Relaxed surfaces of CaPd2Si2 (I4/mmm)

Miller indices refer to the conventional cell with roughly a = 4.2 Å, c = 9.8 Å. A slab's termination, or an adsorbate's site, needn't be the most stable one. Unless it was free, the lattice is the bulk crystal's, which may come from another functional.

A (112) slab with H added as an adsorbate (Ca3HPd6Si6), relaxed in RPBE with the first 9 atoms held:
16
Lattice="5.8118 0 0 0 6.0527 0 0 0 21.4502" pbc="T T F"
Si 3.253 0 6.377
Ca 4.289 3.026 6.872
Pd 1.424 1.432 7.013
Pd 1.424 4.621 7.013
Si 5.314 0 7.497
Si 1.649 3.026 8.795
Ca 2.66 0 9.475
Pd 5.566 1.549 9.475
Pd 5.566 4.504 9.475
Si 3.668 3.026 10.132
Si 5.787 0 11.429
Pd 3.875 1.415 11.902
Pd 3.876 4.637 11.902
Ca 1 3.028 12.017
Si 2.059 0 12.691
H 1.592 6.049 14.139

A (112) slab with H added as an adsorbate (Ca3HPd6Si6), relaxed in RPBE with the first 9 atoms held:
16
Lattice="5.8118 0 0 0 6.0527 0 0 0 21.4502" pbc="T T F"
Si 3.253 0 6.377
Ca 4.289 3.026 6.872
Pd 1.424 1.432 7.013
Pd 1.424 4.621 7.013
Si 5.314 0 7.497
Si 1.649 3.026 8.795
Ca 2.66 0 9.475
Pd 5.566 1.549 9.475
Pd 5.566 4.504 9.475
Si 3.668 3.026 10.155
Si 5.787 0 11.47
Pd 3.923 1.505 12.04
Pd 3.923 4.548 12.04
Ca 1.028 3.026 12.12
Si 2.09 0 12.451
H 4.555 3.026 12.892

A (112) slab with CO added as an adsorbate (CCa3OPd6Si6), relaxed in RPBE with the first 9 atoms held:
17
Lattice="5.8118 0 0 0 6.0527 0 0 0 21.4502" pbc="T T F"
Si 3.253 0 6.377
Ca 4.289 3.026 6.872
Pd 1.424 1.432 7.013
Pd 1.424 4.621 7.013
Si 5.314 0 7.497
Si 1.649 3.026 8.795
Ca 2.66 0 9.475
Pd 5.566 1.549 9.475
Pd 5.566 4.504 9.475
Si 3.653 2.989 10.145
Si 5.808 0.013 11.421
Pd 3.892 4.653 11.873
Ca 1.045 3.029 12.078
Pd 3.961 1.538 12.221
Si 2.055 0.001 12.492
C 4.444 2.286 13.982
O 4.464 2.525 15.118

A (112) slab with CO added as an adsorbate (CCa3OPd6Si6), relaxed in RPBE with the first 9 atoms held:
17
Lattice="5.8118 0 0 0 6.0527 0 0 0 21.4502" pbc="T T F"
Si 3.253 0 6.377
Ca 4.289 3.026 6.872
Pd 1.424 1.432 7.013
Pd 1.424 4.621 7.013
Si 5.314 0 7.497
Si 1.649 3.026 8.795
Ca 2.66 0 9.475
Pd 5.566 1.549 9.475
Pd 5.566 4.504 9.475
Si 3.666 3.027 10.094
Si 0.025 0 11.446
Pd 3.964 1.537 12.064
Ca 1.082 3.026 12.065
Pd 3.964 4.515 12.066
Si 2.123 6.052 12.464
C 4.452 3.025 13.556
O 4.361 3.026 14.729
